Relaxed surfaces of W2GeCo3 (P63/mmc)

Miller indices refer to the conventional cell with roughly a = 4.7 Å, c = 7.5 Å. A slab's termination, or an adsorbate's site, needn't be the most stable one. Unless it was free, the lattice is the bulk crystal's, which may come from another functional.

A (11-20) slab (24 Co, 8 Ge and 16 W atoms), relaxed in RPBE:
48
Lattice="7.5161 0 0 0 8.393 0 0 0 24.341" pbc="T T F"
Co 1.879 4.031 7.536
Co 5.637 4.362 7.536
Ge 0 0 8.296
Ge 3.758 0 8.296
Co 1.879 1.532 8.532
Co 5.637 6.861 8.532
W 4.14 2.789 8.744
W 7.134 2.789 8.744
W 0.382 5.604 8.744
W 3.376 5.604 8.744
Co 5.637 0.755 9.631
Co 1.879 7.638 9.631
Co 1.879 3.501 9.775
Co 5.637 4.892 9.775
W 0.497 1.373 10.925
W 3.261 1.373 10.925
Co 5.637 2.729 10.941
Co 1.879 5.664 10.941
W 4.255 7.02 10.925
W 7.019 7.02 10.925
Ge 0 4.196 11.09
Ge 3.758 4.196 11.09
Co 5.637 0.692 12.038
Co 1.879 7.701 12.038
Co 1.879 3.504 12.303
Co 5.637 4.889 12.303
Ge 0 0 13.251
Ge 3.758 0 13.251
Co 1.879 1.468 13.4
W 4.255 2.823 13.416
W 7.019 2.823 13.416
W 0.497 5.57 13.416
W 3.261 5.57 13.416
Co 5.637 6.925 13.4
Co 5.637 0.696 14.566
Co 1.879 7.697 14.566
Co 1.879 3.441 14.71
Co 5.637 4.952 14.71
W 0.382 1.407 15.597
W 3.376 1.407 15.597
W 4.14 6.986 15.597
W 7.134 6.986 15.597
Co 5.637 2.664 15.809
Co 1.879 5.729 15.809
Ge 0 4.196 16.045
Ge 3.758 4.196 16.045
Co 5.637 0.165 16.805
Co 1.879 8.228 16.805

A (11-20) slab with C added as an adsorbate (1 C, 24 Co, 8 Ge and 16 W atoms), relaxed in RPBE with the first 26 atoms held:
49
Lattice="7.5161 0 0 0 8.393 0 0 0 24.341" pbc="T T F"
Co 1.879 4.031 6.286
Co 5.637 4.362 6.286
Ge 0 0 7.046
Ge 3.758 0 7.046
Co 1.879 1.532 7.282
Co 5.637 6.861 7.282
W 4.14 2.789 7.494
W 7.134 2.789 7.494
W 0.382 5.604 7.494
W 3.376 5.604 7.494
Co 5.637 0.755 8.381
Co 1.879 7.638 8.381
Co 1.879 3.501 8.525
Co 5.637 4.892 8.525
W 0.497 1.373 9.675
W 3.261 1.373 9.675
Co 5.637 2.729 9.691
Co 1.879 5.664 9.691
W 4.255 7.02 9.675
W 7.019 7.02 9.675
Ge 0 4.196 9.84
Ge 3.758 4.196 9.84
Co 5.637 0.692 10.788
Co 1.879 7.701 10.788
Co 1.879 3.504 11.053
Co 5.637 4.889 11.053
Ge -0.001 -0.001 12.043
Ge 3.757 0 11.995
W 7.026 2.833 12.144
W 0.488 5.56 12.145
Co 1.869 1.46 12.157
W 4.261 2.822 12.184
W 3.254 5.572 12.183
Co 5.645 6.933 12.157
Co 5.608 0.717 13.311
Co 1.906 7.677 13.311
Co 1.895 3.457 13.443
Co 5.619 4.936 13.443
W 3.275 1.352 14.357
W 0.311 1.472 14.391
W 7.203 6.922 14.391
W 4.238 7.041 14.357
Co 5.555 2.672 14.553
Co 1.959 5.721 14.553
Ge 7.515 4.197 14.724
Ge 3.757 4.197 14.798
Co 5.667 0.331 15.619
Co 1.847 8.062 15.619
C 7.515 0 15.84

A (11-20) slab with C added as an adsorbate (1 C, 24 Co, 8 Ge and 16 W atoms), relaxed in RPBE with the first 26 atoms held:
49
Lattice="7.5161 0 0 0 8.393 0 0 0 24.341" pbc="T T F"
Co 1.879 4.031 6.286
Co 5.637 4.362 6.286
Ge 0 0 7.046
Ge 3.758 0 7.046
Co 1.879 1.532 7.282
Co 5.637 6.861 7.282
W 4.14 2.789 7.494
W 7.134 2.789 7.494
W 0.382 5.604 7.494
W 3.376 5.604 7.494
Co 5.637 0.755 8.381
Co 1.879 7.638 8.381
Co 1.879 3.501 8.525
Co 5.637 4.892 8.525
W 0.497 1.373 9.675
W 3.261 1.373 9.675
Co 5.637 2.729 9.691
Co 1.879 5.664 9.691
W 4.255 7.02 9.675
W 7.019 7.02 9.675
Ge 0 4.196 9.84
Ge 3.758 4.196 9.84
Co 5.637 0.692 10.788
Co 1.879 7.701 10.788
Co 1.879 3.504 11.053
Co 5.637 4.889 11.053
Ge 3.748 0.016 12.007
Ge 0.01 8.382 12.023
W 4.273 2.84 12.12
Co 5.617 6.927 12.097
Co 1.883 1.468 12.173
W 7.049 2.801 12.199
W 0.484 5.58 12.201
W 3.237 5.568 12.151
Co 5.617 0.698 13.326
Co 1.888 3.472 13.449
Co 5.612 4.898 13.422
Co 1.931 7.725 13.397
W 3.442 1.568 14.348
W 4.189 6.959 14.315
W 6.916 7.002 14.347
W 0.401 1.32 14.395
Co 5.679 2.673 14.562
Co 1.82 5.786 14.671
Ge 0.016 4.19 14.758
Ge 3.734 4.257 14.766
C 1.089 7.653 15.21
Co 5.338 0.328 15.6
Co 2.684 8.244 15.773

A (11-20) slab with O added as an adsorbate (24 Co, 8 Ge, 1 O and 16 W atoms), relaxed in RPBE with the first 26 atoms held:
49
Lattice="7.5161 0 0 0 8.393 0 0 0 24.341" pbc="T T F"
Co 1.879 4.031 6.286
Co 5.637 4.362 6.286
Ge 0 0 7.046
Ge 3.758 0 7.046
Co 1.879 1.532 7.282
Co 5.637 6.861 7.282
W 4.14 2.789 7.494
W 7.134 2.789 7.494
W 0.382 5.604 7.494
W 3.376 5.604 7.494
Co 5.637 0.755 8.381
Co 1.879 7.638 8.381
Co 1.879 3.501 8.525
Co 5.637 4.892 8.525
W 0.497 1.373 9.675
W 3.261 1.373 9.675
Co 5.637 2.729 9.691
Co 1.879 5.664 9.691
W 4.255 7.02 9.675
W 7.019 7.02 9.675
Ge 0 4.196 9.84
Ge 3.758 4.196 9.84
Co 5.637 0.692 10.788
Co 1.879 7.701 10.788
Co 1.879 3.504 11.053
Co 5.637 4.889 11.053
Ge 0.002 0.027 12.017
Ge 3.755 0.027 12.017
Co 5.637 6.932 12.141
Co 1.878 1.471 12.199
W 4.251 2.825 12.185
W 7.021 2.825 12.185
W 0.502 5.57 12.166
W 3.254 5.57 12.165
Co 5.637 0.7 13.306
Co 1.879 7.669 13.3
Co 1.877 3.51 13.393
Co 5.635 4.957 13.445
W 4.133 7.022 14.355
W 7.138 7.023 14.354
W 0.41 1.412 14.454
W 3.348 1.413 14.453
Co 5.636 2.653 14.559
Co 1.877 5.705 14.56
Ge 3.769 4.214 14.764
Ge 7.502 4.214 14.764
Co 5.636 0.17 15.555
Co 1.882 7.956 15.569
O 1.878 1.497 15.83

A (11-20) slab with O added as an adsorbate (24 Co, 8 Ge, 1 O and 16 W atoms), relaxed in RPBE with the first 26 atoms held:
49
Lattice="7.5161 0 0 0 8.393 0 0 0 24.341" pbc="T T F"
Co 1.879 4.031 6.286
Co 5.637 4.362 6.286
Ge 0 0 7.046
Ge 3.758 0 7.046
Co 1.879 1.532 7.282
Co 5.637 6.861 7.282
W 4.14 2.789 7.494
W 7.134 2.789 7.494
W 0.382 5.604 7.494
W 3.376 5.604 7.494
Co 5.637 0.755 8.381
Co 1.879 7.638 8.381
Co 1.879 3.501 8.525
Co 5.637 4.892 8.525
W 0.497 1.373 9.675
W 3.261 1.373 9.675
Co 5.637 2.729 9.691
Co 1.879 5.664 9.691
W 4.255 7.02 9.675
W 7.019 7.02 9.675
Ge 0 4.196 9.84
Ge 3.758 4.196 9.84
Co 5.637 0.692 10.788
Co 1.879 7.701 10.788
Co 1.879 3.504 11.053
Co 5.637 4.889 11.053
Ge 0 0 12.041
Ge 3.758 0 11.997
Co 1.868 1.464 12.162
W 4.259 2.821 12.16
W 7.02 2.818 12.156
W 0.496 5.575 12.156
W 3.257 5.572 12.16
Co 5.648 6.929 12.162
Co 5.612 0.705 13.311
Co 1.904 7.688 13.311
Co 1.874 3.448 13.444
Co 5.642 4.945 13.444
W 0.369 1.441 14.404
W 3.353 1.401 14.36
W 4.163 6.992 14.36
W 7.148 6.952 14.404
Co 5.612 2.686 14.543
Co 1.904 5.707 14.543
Ge 3.758 4.196 14.747
Ge 0 4.196 14.759
Co 5.451 0.254 15.578
Co 2.065 8.139 15.578
O 0 0 15.835
